Relaxed structures from a DFT study of an O vacancy near the interface of HfO2/SiO2 on Si(001)

They can include metastable forms and reference structures, such as a clean host or a free molecule. Learned potentials proposed many of the starting structures, and made any amorphous part.

A periodic cell (H4Hf33O129Si122, charge +2), relaxed in r2SCAN:
288
Lattice="10.8885 0 0 0 10.8885 0 1.0762 -0.3654 37.9438" pbc="T T T"
O 2.877 2.761 0.104
O 8.344 8.136 0.169
Si 4.06 3.882 0.261
Si 9.488 9.291 0.253
Si 1.622 1.758 0.4
Si 2.036 7.078 0.367
Si 4.131 9.416 0.399
Si 7.234 6.991 0.486
Si 7.544 1.825 0.55
Si 9.216 3.611 0.583
Si 0.275 8.182 1.535
Si 2.862 0.085 1.601
Si 5.707 2.816 1.632
Si 8.519 0.053 1.704
Si 3.067 5.495 1.708
Si 5.666 8.229 1.726
Si 0.137 2.803 1.836
Si 8.349 5.417 1.788
Si 4.305 1.419 2.966
Si 9.819 6.833 2.994
Si 1.563 9.573 2.991
Si 7.065 9.61 3.037
Si 6.959 4.141 3.145
Si 1.596 4.197 3.063
Si 4.377 6.844 3.118
Si 9.819 1.337 3.183
Si 5.668 0.074 4.379
Si 2.97 2.785 4.374
Si 8.385 2.753 4.433
Si 0.254 5.537 4.439
Si 2.95 8.236 4.379
Si 8.441 8.213 4.366
Si 0.296 -0.002 4.489
Si 5.686 5.514 4.525
Si 1.646 1.424 5.791
Si 7.019 1.416 5.782
Si 4.294 4.135 5.801
Si 9.768 4.142 5.775
Si 1.606 6.9 5.783
Si 7.094 6.885 5.805
Si 4.321 9.594 5.762
Si 9.773 9.551 5.794
Si 8.406 0.058 7.114
Si 0.254 2.786 7.136
Si 5.684 2.792 7.146
Si 2.953 5.531 7.135
Si 5.701 8.248 7.139
Si 2.993 0.073 7.168
Si 8.433 5.507 7.17
Si 0.248 8.221 7.169
Si 4.352 1.449 8.531
Si 9.763 1.418 8.488
Si 7.05 4.14 8.52
Si 1.599 4.184 8.496
Si 4.329 6.873 8.501
Si 9.784 6.873 8.545
Si 1.607 9.594 8.519
Si 7.068 9.613 8.502
Si 2.982 2.851 9.847
Si 5.746 0.104 9.868
Si 11.101 0.051 9.863
Si 8.417 2.771 9.881
Si 5.686 5.512 9.871
Si 11.145 5.518 9.898
Si 2.987 8.244 9.878
Si 8.415 8.26 9.882
Si 1.594 1.467 11.121
Si 9.767 4.15 11.234
Si 7.032 6.899 11.211
Si 4.394 9.628 11.191
Si 7.091 1.417 11.305
Si 4.339 4.175 11.28
Si 1.61 6.898 11.257
Si 9.748 9.608 11.302
Si 3.008 0.163 12.425
Si 11.135 2.742 12.544
Si 8.398 5.553 12.55
Si 5.723 2.802 12.637
Si 2.993 5.584 12.635
Si 5.729 8.287 12.604
Si 11.143 8.258 12.64
Si 8.395 0.04 12.753
Si 1.699 9.727 13.802
Si 4.381 1.358 13.941
Si 1.61 4.134 13.865
Si 9.82 1.425 14.038
Si 7.051 4.223 13.967
Si 9.749 6.872 13.973
Si 4.281 7.051 13.995
Si 7.037 9.542 14.172
Si 2.78 2.555 15.126
Si 8.67 3.073 15.233
Si 10.921 5.243 15.164
Si 5.855 5.859 15.202
Si 0.638 0.322 15.26
Si 3.306 8.852 15.251
Si 5.145 10.451 15.285
Si 8.211 7.882 15.478
O 1.687 1.514 15.767
O 9.808 4.152 15.783
O 7.021 6.807 15.85
H 0.793 5.893 16.257
O 7.901 2.365 16.513
O 4.948 5.368 16.507
O 11.266 10.356 16.642
H 5.418 0.019 16.68
O 3.357 3.232 16.673
O 2.512 8.683 16.719
O 8.89 8.186 16.956
Si 4.66 4.171 17.494
Si 1.313 9.393 17.571
Si 7.552 2.799 18.026
O 6.06 3.551 17.976
O 0.821 3.872 17.989
O 9.957 5.977 17.989
Si 2.347 3.38 18.125
Si 9.759 7.579 18.183
O 11.214 8.285 18.227
O 8.882 3.633 18.499
Si 10.265 4.511 18.596
O 3.523 4.418 18.654
O 2.592 1.955 18.77
O 2.008 10.256 18.758
O 7.257 1.557 18.995
Si 2.019 0.714 19.647
O 8.97 7.802 19.614
O 11.384 1.196 19.944
O 6.603 10.071 20.038
O 10.602 4.673 20.16
Si 7.408 0.591 20.285
O 9.014 0.344 20.466
O 2.884 0.546 20.984
Si 10.31 1.031 21.112
Si 9.154 7.985 21.208
O 5.103 4.099 21.343
O 7.798 4.263 21.305
Hf 5.933 8.731 21.307
O 6.381 6.552 21.356
O 3.085 5.741 21.595
O 10.286 8.965 21.63
O 6.951 1.243 21.68
Si 6.422 4.961 21.686
O 4.075 8.179 21.737
Hf 9.735 4.46 21.861
O 10.048 2.427 21.968
O 9.261 6.559 22.039
Si 3.708 4.35 22.116
O 1.476 7.723 22.133
O 7.807 8.521 22.084
O 2.705 3.109 22.177
Si 2.937 7.187 22.305
O 10.951 0.262 22.391
O 5.344 10.231 22.59
Hf 3.138 1.025 22.892
O 11.261 4.811 23.195
Hf 11.533 9.234 23.153
O 2.557 9.932 23.349
O 6.426 5.042 23.392
Hf 7.652 6.824 23.439
Hf 6.502 0.825 23.567
O 4.877 1.972 23.625
O 1.555 1.765 23.814
O 3.772 4.63 23.761
Hf 10.411 1.511 24.023
O 8.376 1.965 24.01
O 8.792 4.955 24.02
O 3.325 7.215 23.983
O 5.839 7.622 23.95
Hf 1.827 3.784 24.215
Hf 4.4 9.204 24.151
O 11.481 7.789 24.667
Hf 10.449 6.002 24.801
O 8.83 7.55 24.824
O 10.614 10.559 24.767
Hf 4.984 5.901 24.873
O 6.21 10.086 24.902
Hf 7.526 3.58 24.953
O 3.73 0.345 25.103
O 10.976 3.093 25.288
O 1.404 5.456 25.506
O 6.567 1.614 25.592
O 5.62 4.025 25.635
Hf 4.59 2.202 25.937
O 2.734 2.996 25.9
Hf 2.154 7.317 25.985
O 3.709 8.736 26.039
O 6.785 6.164 26.082
O 3.809 6.008 26.446
O 8.591 9.734 26.569
O 9.803 5.982 26.651
O 8.005 3.685 26.832
Hf 8.307 7.583 26.829
Hf 10.498 10.408 26.821
Hf 6.765 10.574 26.781
O 1.462 0.759 26.86
O 1.25 9.085 26.879
Hf 2.997 10.424 26.928
O 9.936 1.447 27.012
Hf 0.946 2.692 27.187
O 4.763 0.648 27.392
O 6.494 8.69 27.546
Hf 6.506 4.831 27.75
O 5.061 3.253 27.962
O 1.961 6.91 28.055
O 9.922 7.913 28.089
O 7.34 1.03 28.204
O 10.391 3.899 28.211
O 2.318 3.742 28.313
Hf 8.878 2.457 28.382
Hf 3.301 5.493 28.47
O 7.954 6.123 28.468
Hf 9.906 5.816 28.802
O 5.224 6.219 28.77
O 2.746 9.69 28.886
O 10.608 10.319 28.887
Hf 11.695 8.493 29.006
Hf 5.664 1.728 29.207
O 0.928 1.853 29.331
O 7.273 3.449 29.348
Hf 5.773 8.196 29.388
O 5.465 10.396 29.683
O 3.757 1.457 29.853
O 11.1 6.874 30.1
Hf 2.376 2.914 30.216
O 9.284 1.886 30.265
O 2.997 5.045 30.359
O 7.373 8.101 30.378
Hf 3.645 10.311 30.516
Hf 10.903 0.473 30.607
O 9.515 4.673 30.723
O 4.386 8.378 30.831
O 11.761 9.333 30.898
O 5.824 2.525 31.192
Hf 7.904 3.24 31.385
O 1.959 0.839 31.58
O 1.045 3.692 31.598
Si 10.564 4.489 31.94
Si 7.71 8.361 31.945
O 3.472 3.323 32.094
O 7.071 4.922 32.066
O 2.397 7.173 32.242
O 9.173 7.8 32.194
Hf 11.165 7.836 32.175
O 9.869 0.106 32.275
O 7.474 9.92 32.27
Si 4.834 2.573 32.503
Hf 2.512 5.153 32.471
O 7.762 1.678 32.572
O 11.23 5.784 32.626
O 3.223 9.805 32.647
O 4.291 1.066 32.831
O 6.488 7.57 32.769
Si 8.384 0.232 32.908
O 4.722 5.91 32.942
Si 2.768 0.448 32.973
O 9.745 3.563 33.025
Hf 4.059 7.912 32.962
Si 6.374 5.911 33.108
O 5.455 3.29 33.823
O 11.195 8.716 33.928
O 1.954 0.751 34.294
O 2.438 5.193 34.417
O 8.224 0.056 34.524
O 7.191 5.812 34.508
Si 9.981 3.417 34.701
O 3.408 7.606 34.795
O 11.51 2.855 35.017
O 8.778 2.494 35.207
O 9.644 4.897 35.24
O 9.261 7.455 35.223
O 3.491 2.535 35.286
Si 1.965 1.941 35.421
Si 5.117 2.795 35.368
Si 2.438 6.446 35.448
Si 10.751 8.137 35.37
O 6.193 1.563 35.52
Si 8.497 6.045 35.471
Si 7.804 1.233 35.556
O 11.819 6.971 35.713
O 5.446 3.823 36.588
O 10.821 9.232 36.589
O 1.879 1.274 36.891
O 2.882 5.905 36.907
O 8.18 0.794 37.049
O 7.895 5.987 36.974
H 5.854 9.624 37.131
H 10.77 3.665 37.191
O 4.125 7.914 37.857

A periodic cell (H4Hf33O129Si122, charge +2), relaxed in r2SCAN:
288
Lattice="10.8885 0 0 0 10.8885 0 1.0762 -0.3654 37.9438" pbc="T T T"
O 2.807 2.732 0.107
O 8.266 8.113 0.17
Si 3.996 3.845 0.27
Si 9.422 9.255 0.257
Si 1.554 1.725 0.392
Si 1.96 7.035 0.365
Si 4.048 9.381 0.402
Si 7.473 1.787 0.547
Si 7.164 6.958 0.478
Si 9.134 3.573 0.584
Si 0.192 8.131 1.535
Si 2.774 0.046 1.601
Si 5.627 2.763 1.633
Si 8.434 0.01 1.703
Si 2.983 5.452 1.707
Si 5.58 8.182 1.718
Si 0.053 2.755 1.827
Si 8.261 5.376 1.788
Si 4.213 1.376 2.965
Si 9.725 6.79 2.994
Si 1.469 9.531 2.987
Si 6.972 9.567 3.031
Si 6.867 4.098 3.143
Si 1.502 4.154 3.054
Si 4.283 6.804 3.116
Si 9.726 1.297 3.181
Si 5.565 0.023 4.374
Si 2.865 2.737 4.366
Si 8.284 2.705 4.432
Si 0.152 5.485 4.433
Si 2.848 8.191 4.377
Si 8.336 8.164 4.362
Si 5.578 5.461 4.52
Si 0.191 10.836 4.485
Si 1.535 1.378 5.782
Si 6.908 1.365 5.777
Si 4.181 4.082 5.797
Si 9.661 4.096 5.771
Si 6.978 6.837 5.795
Si 1.496 6.852 5.776
Si 4.211 9.549 5.759
Si 9.66 9.503 5.79
Si 8.284 0.002 7.113
Si 5.556 2.726 7.144
Si 11.026 2.733 7.13
Si 2.836 5.478 7.126
Si 5.583 8.196 7.134
Si 2.873 0.025 7.16
Si 8.306 5.451 7.157
Si 11.014 8.164 7.163
Si 4.225 1.385 8.542
Si 9.635 1.369 8.478
Si 1.479 4.132 8.486
Si 6.918 4.082 8.504
Si 4.209 6.819 8.49
Si 9.638 6.824 8.532
Si 1.482 9.545 8.502
Si 6.939 9.559 8.505
Si 10.965 -0.007 9.844
Si 2.856 2.802 9.848
Si 5.603 0.021 9.891
Si 8.262 2.703 9.868
Si 5.563 5.455 9.858
Si 10.989 5.455 9.865
Si 2.858 8.19 9.855
Si 8.272 8.2 9.891
Si 1.453 1.407 11.095
Si 9.604 4.088 11.203
Si 6.885 6.834 11.228
Si 1.439 6.861 11.191
Si 4.255 9.527 11.223
Si 6.942 1.352 11.317
Si 4.217 4.14 11.275
Si 9.596 9.571 11.294
Si 2.874 0.11 12.398
Si 10.946 2.662 12.493
Si 2.798 5.546 12.553
Si 8.283 5.511 12.556
Si 11.001 8.22 12.603
Si 5.576 2.742 12.652
Si 5.564 8.148 12.684
Si 8.225 -0.042 12.78
Si 1.443 4.061 13.731
Si 1.525 9.704 13.762
Si 4.205 1.313 13.925
Si 9.666 1.35 14.039
Si 7.022 4.085 13.963
Si 9.646 6.835 13.963
Si 3.939 7.014 14.019
Si 6.888 9.428 14.225
Si 2.587 2.548 15.06
Si 10.882 5.226 15.095
Si 0.485 0.28 15.234
O 4.554 6.012 15.2
Si 3.119 8.879 15.224
Si 8.664 3.046 15.281
Si 4.994 10.417 15.27
Si 8.159 7.793 15.549
Si 6.019 5.461 15.559
O 1.515 1.477 15.692
O 9.792 4.15 15.761
O 7.034 6.65 15.996
H 0.796 5.88 16.155
O 3.149 3.347 16.394
O 11.134 10.352 16.642
H 5.244 -0.019 16.672
O 7.941 2.538 16.675
O 2.396 8.715 16.721
O 8.898 8.107 16.998
Si 1.251 9.485 17.59
Si 5.422 4.496 17.693
Si 2.688 3.489 17.937
O 1.205 4.127 18.115
O 10.11 5.993 18.069
Si 7.963 2.912 18.244
Si 9.804 7.582 18.244
O 11.197 8.395 18.335
O 6.713 4.004 18.491
O 4.008 4.407 18.456
O 9.421 3.502 18.623
O 2.846 2.079 18.682
Si 10.639 4.605 18.723
O 2.014 10.423 18.675
O 7.467 1.641 19.08
Si 2.183 0.884 19.558
O 8.998 7.786 19.67
O 0.691 1.431 19.924
O 6.794 10.101 20.046
Si 7.626 0.6 20.313
O 10.861 4.852 20.294
O 9.243 0.376 20.42
O 3.046 0.634 20.894
Si 10.51 1.118 21.069
O 5.212 4.139 21.341
O 7.921 4.303 21.302
Si 9.228 8.01 21.253
Hf 6.046 8.777 21.307
O 6.492 6.587 21.352
O 3.188 5.776 21.576
O 7.185 1.21 21.729
Si 6.538 4.997 21.682
O 4.184 8.202 21.665
O 10.348 9.01 21.658
Hf 9.853 4.515 21.891
O 10.165 2.471 21.968
Si 3.808 4.388 22.106
O 9.357 6.599 22.101
O 1.587 7.778 22.088
O 7.891 8.552 22.136
O 2.805 3.148 22.157
O 11.168 0.321 22.324
Si 3.045 7.233 22.27
O 5.44 10.265 22.584
Hf 3.243 1.066 22.821
Hf 0.759 9.276 23.124
O 11.362 4.849 23.228
O 2.681 9.978 23.306
O 6.526 5.069 23.389
Hf 7.734 6.858 23.479
Hf 6.613 0.841 23.584
O 4.977 1.981 23.597
O 1.684 1.803 23.811
O 3.864 4.663 23.751
Hf 10.53 1.548 23.979
O 8.49 2.002 24.034
O 8.89 4.984 24.042
O 3.419 7.263 23.953
O 5.918 7.657 23.955
Hf 1.933 3.813 24.224
Hf 4.489 9.256 24.164
O 11.586 7.824 24.642
O 10.698 10.595 24.725
Hf 10.54 6.046 24.811
Hf 5.068 5.931 24.866
O 8.923 7.588 24.851
O 6.311 10.107 24.904
Hf 7.623 3.609 24.956
O 3.831 0.362 25.116
O 11.071 3.099 25.277
O 1.488 5.486 25.526
O 6.654 1.636 25.595
O 5.705 4.049 25.629
Hf 4.673 2.222 25.932
O 2.827 3.028 25.907
Hf 2.239 7.349 25.98
O 3.788 8.765 26.042
O 6.87 6.191 26.065
O 3.893 6.04 26.436
O 8.675 9.762 26.575
O 9.89 6.01 26.661
O 1.539 0.784 26.841
O 8.08 3.71 26.841
Hf 8.382 7.608 26.845
Hf 10.582 10.445 26.795
Hf 6.85 10.597 26.79
O 1.32 9.108 26.872
Hf 3.075 10.452 26.934
O 10.01 1.474 27.019
Hf 1.01 2.713 27.181
O 4.842 0.674 27.398
O 6.567 8.715 27.549
Hf 6.57 4.85 27.739
O 5.124 3.274 27.95
O 2.042 6.941 28.051
O 9.979 7.927 28.113
O 7.409 1.05 28.215
O 10.46 3.919 28.213
O 2.378 3.758 28.308
Hf 8.946 2.48 28.386
Hf 3.363 5.508 28.461
O 8.016 6.135 28.462
Hf 9.968 5.83 28.808
O 5.284 6.237 28.763
O 2.806 9.716 28.89
O 10.678 10.339 28.861
Hf 0.867 8.51 29.003
Hf 5.721 1.75 29.202
O 0.977 1.866 29.317
O 7.322 3.46 29.347
Hf 5.811 8.214 29.38
O 5.523 10.416 29.686
O 3.807 1.479 29.843
O 11.171 6.88 30.098
Hf 2.419 2.928 30.206
O 9.34 1.906 30.269
O 3.047 5.063 30.348
O 7.405 8.091 30.371
Hf 3.707 10.336 30.52
Hf 10.946 0.483 30.594
O 9.547 4.692 30.717
O 4.431 8.397 30.834
O 0.896 9.345 30.895
O 5.857 2.543 31.192
Hf 7.941 3.252 31.382
O 1.995 0.851 31.562
O 1.077 3.711 31.582
Si 10.595 4.502 31.935
Si 7.737 8.357 31.938
O 3.497 3.333 32.084
O 7.091 4.929 32.053
O 2.42 7.191 32.237
O 9.2 7.791 32.182
Hf 11.189 7.848 32.171
O 7.506 9.918 32.25
O 9.9 0.106 32.258
Si 4.859 2.584 32.496
Hf 2.541 5.167 32.453
O 7.792 1.677 32.553
O 11.256 5.795 32.625
O 3.249 9.814 32.646
O 4.314 1.075 32.816
O 6.514 7.573 32.765
Si 8.413 0.231 32.888
O 4.736 5.919 32.922
Si 2.789 0.457 32.961
O 9.765 3.571 33.011
Hf 4.078 7.923 32.965
Si 6.386 5.914 33.092
O 5.456 3.3 33.827
O 11.186 8.722 33.93
O 1.953 0.752 34.269
O 2.454 5.185 34.398
O 8.238 0.051 34.502
O 7.185 5.799 34.499
Si 9.98 3.413 34.69
O 3.42 7.592 34.795
O 11.507 2.853 35.009
O 8.775 2.486 35.189
O 9.639 4.889 35.236
O 9.251 7.44 35.217
O 3.484 2.516 35.279
Si 1.954 1.931 35.407
Si 5.108 2.783 35.363
Si 2.437 6.433 35.434
Si 10.739 8.124 35.363
Si 7.8 1.224 35.531
O 6.188 1.552 35.493
Si 8.486 6.03 35.464
O 11.817 6.964 35.687
O 5.416 3.789 36.605
O 10.785 9.2 36.601
O 1.841 1.25 36.868
O 2.845 5.868 36.895
O 8.153 0.775 37.027
O 7.862 5.957 36.957
H 5.769 9.592 37.134
H 10.684 3.621 37.188
O 4.035 7.886 37.864

A periodic cell (H4Hf33O129Si122, charge +2), relaxed in HSE06:
288
Lattice="10.8885 0 0 0 10.8885 0 1.0762 -0.3654 37.9438" pbc="T T T"
O 2.859 2.735 0.126
O 8.326 8.118 0.193
Si 4.038 3.856 0.272
Si 9.47 9.269 0.263
Si 1.605 1.734 0.41
Si 2.017 7.065 0.371
Si 4.11 9.401 0.414
Si 7.214 6.976 0.495
Si 7.52 1.807 0.567
Si 9.188 3.586 0.607
Si 0.255 8.162 1.543
Si 2.841 0.067 1.615
Si 5.683 2.796 1.645
Si 8.497 0.03 1.709
Si 3.043 5.475 1.707
Si 5.645 8.21 1.733
Si 0.117 2.779 1.842
Si 8.324 5.399 1.798
Si 4.283 1.4 2.974
Si 9.797 6.814 2.997
Si 1.54 9.554 2.996
Si 7.044 9.591 3.041
Si 1.573 4.178 3.063
Si 4.354 6.822 3.118
Si 9.796 1.315 3.185
Si 6.935 4.124 3.15
Si 5.646 0.055 4.378
Si 8.364 2.734 4.428
Si 2.946 2.768 4.373
Si 0.232 5.516 4.436
Si 2.929 8.216 4.376
Si 8.419 8.193 4.365
Si 0.273 -0.022 4.49
Si 5.661 5.495 4.526
Si 1.622 1.406 5.786
Si 6.996 1.398 5.775
Si 4.27 4.117 5.798
Si 9.745 4.122 5.768
Si 1.583 6.881 5.776
Si 7.071 6.867 5.8
Si 9.749 9.531 5.79
Si 4.298 9.575 5.756
Si 8.384 0.04 7.104
Si 0.231 2.768 7.126
Si 5.661 2.773 7.136
Si 2.929 5.513 7.125
Si 5.678 8.229 7.13
Si 2.971 0.055 7.157
Si 8.411 5.487 7.16
Si 0.225 8.202 7.16
Si 4.33 1.431 8.517
Si 9.74 1.4 8.474
Si 7.027 4.121 8.506
Si 1.576 4.166 8.482
Si 4.306 6.855 8.486
Si 9.761 6.854 8.531
Si 1.585 9.576 8.504
Si 7.045 9.596 8.488
Si 11.078 0.032 9.843
Si 2.959 2.834 9.829
Si 5.724 0.086 9.85
Si 8.394 2.753 9.863
Si 5.662 5.493 9.85
Si 11.123 5.5 9.88
Si 2.965 8.227 9.86
Si 8.392 8.242 9.863
Si 1.57 1.449 11.097
Si 9.745 4.132 11.211
Si 1.587 6.882 11.235
Si 7.007 6.881 11.185
Si 4.372 9.61 11.169
Si 7.069 1.399 11.285
Si 4.315 4.159 11.257
Si 9.725 9.591 11.279
Si 2.985 0.146 12.397
Si 11.112 2.723 12.516
Si 8.375 5.537 12.519
Si 5.7 2.785 12.61
Si 2.972 5.57 12.608
Si 11.119 8.242 12.614
Si 5.707 8.269 12.578
Si 8.373 0.021 12.727
Si 1.587 4.119 13.829
Si 1.677 9.711 13.772
Si 4.357 1.34 13.908
Si 7.03 4.208 13.932
Si 9.722 6.855 13.941
Si 9.797 1.407 14.008
Si 4.259 7.037 13.968
Si 7.016 9.519 14.14
Si 2.756 2.541 15.091
Si 10.893 5.224 15.123
Si 0.619 0.31 15.225
Si 8.646 3.055 15.2
Si 5.836 5.843 15.168
Si 3.287 8.842 15.216
Si 5.126 10.432 15.242
Si 8.188 7.863 15.453
O 1.661 1.506 15.722
O 9.784 4.134 15.737
O 6.998 6.79 15.818
H 0.76 5.868 16.221
O 7.88 2.356 16.484
O 4.931 5.339 16.467
H 5.401 -0.005 16.638
O 3.33 3.219 16.641
O 11.256 10.35 16.609
O 2.502 8.685 16.689
O 8.868 8.165 16.93
Si 4.636 4.151 17.457
Si 1.302 9.39 17.539
O 6.032 3.527 17.939
Si 7.531 2.792 17.994
O 0.799 3.872 17.965
O 9.95 5.975 17.973
Si 2.322 3.372 18.09
Si 9.748 7.574 18.157
O 11.2 8.282 18.186
O 8.854 3.64 18.458
O 3.501 4.404 18.615
Si 10.243 4.505 18.572
O 2.554 1.949 18.737
O 1.989 10.251 18.732
O 7.248 1.56 18.976
Si 1.996 0.709 19.62
O 8.973 7.805 19.593
O 11.361 1.176 19.927
O 6.581 10.076 20.01
O 10.565 4.648 20.137
Si 7.389 0.59 20.263
O 8.992 0.341 20.449
O 2.864 0.558 20.955
Si 10.289 1.021 21.095
Si 9.139 7.975 21.189
O 5.076 4.11 21.339
O 7.769 4.259 21.307
Hf 5.914 8.734 21.277
O 6.366 6.549 21.354
O 3.056 5.744 21.593
O 10.262 8.946 21.643
O 6.93 1.23 21.661
Si 6.397 4.961 21.683
O 4.066 8.167 21.695
Hf 9.708 4.453 21.844
O 10.028 2.415 21.949
O 9.237 6.548 22.013
Si 3.684 4.36 22.115
O 1.472 7.738 22.12
O 7.786 8.509 22.051
O 2.69 3.116 22.178
Si 2.928 7.197 22.29
O 10.926 0.253 22.374
O 5.342 10.211 22.582
Hf 3.113 1.027 22.866
Hf 11.523 9.235 23.145
O 11.22 4.792 23.192
O 2.553 9.936 23.329
O 6.402 5.048 23.386
Hf 7.628 6.823 23.413
Hf 6.487 0.822 23.55
O 4.851 1.949 23.612
O 1.533 1.767 23.788
O 3.749 4.638 23.755
Hf 10.395 1.514 23.999
O 8.355 1.97 23.998
O 8.762 4.957 24.009
O 3.317 7.229 23.965
O 5.826 7.618 23.959
Hf 1.805 3.784 24.212
Hf 4.389 9.212 24.155
O 11.461 7.79 24.655
Hf 10.421 6.003 24.789
O 8.803 7.533 24.813
O 10.601 10.573 24.758
Hf 4.969 5.899 24.872
O 6.196 10.094 24.896
Hf 7.505 3.579 24.955
O 3.713 0.335 25.107
O 10.964 3.075 25.282
O 1.377 5.46 25.484
O 6.547 1.617 25.571
O 5.599 4.018 25.621
Hf 4.571 2.193 25.922
O 2.713 2.988 25.889
Hf 2.133 7.314 25.976
O 3.682 8.734 26.032
O 6.757 6.155 26.095
O 3.78 6.01 26.436
O 9.781 5.981 26.642
O 8.583 9.726 26.561
O 7.976 3.678 26.835
Hf 8.292 7.572 26.823
Hf 10.49 10.413 26.813
Hf 6.76 10.572 26.774
O 1.449 0.752 26.865
O 1.233 9.082 26.876
Hf 2.982 10.417 26.933
O 9.927 1.446 27.025
Hf 0.925 2.683 27.186
O 4.751 0.651 27.381
O 6.488 8.696 27.547
Hf 6.49 4.831 27.757
O 5.048 3.256 27.961
O 1.939 6.903 28.042
O 9.906 7.895 28.086
O 7.319 1.032 28.194
O 10.369 3.896 28.206
O 2.297 3.735 28.309
Hf 8.858 2.458 28.383
Hf 3.279 5.489 28.461
O 7.939 6.12 28.467
Hf 9.891 5.814 28.798
O 5.197 6.224 28.764
O 2.734 9.679 28.888
O 10.596 10.308 28.877
Hf 11.676 8.487 28.999
Hf 5.645 1.724 29.199
O 0.91 1.85 29.339
O 7.255 3.441 29.354
Hf 5.76 8.204 29.389
O 5.442 10.392 29.67
O 3.742 1.454 29.851
O 11.083 6.87 30.093
Hf 2.361 2.913 30.214
O 9.258 1.871 30.259
O 2.971 5.035 30.347
O 7.356 8.112 30.383
Hf 3.63 10.311 30.518
Hf 10.882 0.462 30.6
O 9.51 4.651 30.737
O 4.383 8.389 30.84
O 11.732 9.324 30.891
O 5.818 2.503 31.198
Hf 7.891 3.228 31.389
O 1.943 0.823 31.578
O 1.044 3.685 31.608
Si 7.703 8.36 31.947
Si 10.561 4.476 31.951
O 3.472 3.326 32.077
O 7.061 4.907 32.082
O 2.393 7.17 32.242
O 9.165 7.798 32.184
Hf 11.153 7.828 32.175
O 9.857 0.101 32.272
O 7.47 9.914 32.285
Si 4.82 2.561 32.501
Hf 2.508 5.151 32.467
O 7.765 1.672 32.58
O 11.229 5.777 32.615
O 3.21 9.801 32.646
O 4.265 1.061 32.823
O 6.49 7.563 32.77
Si 8.38 0.227 32.915
O 4.724 5.915 32.946
Si 2.748 0.439 32.972
O 9.758 3.557 33.046
Hf 4.053 7.909 32.965
Si 6.372 5.908 33.114
O 5.429 3.268 33.829
O 11.172 8.698 33.932
O 1.937 0.746 34.292
O 2.436 5.198 34.411
O 8.223 0.05 34.529
O 7.185 5.811 34.515
Si 9.981 3.404 34.719
O 3.406 7.604 34.797
O 11.506 2.843 35.046
O 8.783 2.474 35.216
O 9.258 7.434 35.236
O 3.482 2.505 35.299
O 9.626 4.878 35.261
Si 1.955 1.919 35.434
Si 5.104 2.769 35.374
Si 2.437 6.445 35.445
Si 10.742 8.121 35.376
O 6.192 1.55 35.515
Si 8.486 6.031 35.484
Si 7.801 1.223 35.562
O 11.82 6.967 35.711
O 5.428 3.787 36.601
O 10.805 9.206 36.602
O 1.875 1.244 36.898
O 2.873 5.905 36.905
O 7.878 5.979 36.982
O 8.162 0.792 37.059
H 5.83 9.609 37.145
H 10.73 3.635 37.21
O 4.101 7.906 37.879
